Relaxed crystal structures

YbCu2Si2 (I4/mmm), relaxed in r2SCAN:
{"group": "I4/mmm", "cell": {"a": 3.961, "c": 9.881}, "sites": [["Yb", "2a", 0, 0, 0], ["Cu", "4d", 0, 0.5, 0.25], ["Si", "4e", 0, 0, 0.3819]]}

CaCu2Al2 (I4/mmm), relaxed in r2SCAN:
{"group": "I4/mmm", "cell": {"a": 4.075, "c": 10.652}, "sites": [["Ca", "2a", 0, 0, 0], ["Al", "4d", 0, 0.5, 0.25], ["Cu", "4e", 0, 0, 0.384]]}

LaCu2Al2 (I4/mmm), relaxed in r2SCAN:
{"group": "I4/mmm", "cell": {"a": 4.132, "c": 10.919}, "sites": [["La", "2a", 0, 0, 0], ["Al", "4d", 0, 0.5, 0.25], ["Cu", "4e", 0, 0, 0.3822]]}

YbCu2Al2 (I4/mmm), relaxed in r2SCAN:
{"group": "I4/mmm", "cell": {"a": 4.007, "c": 10.632}, "sites": [["Yb", "2a", 0, 0, 0], ["Al", "4d", 0, 0.5, 0.25], ["Cu", "4e", 0, 0, 0.3867]]}
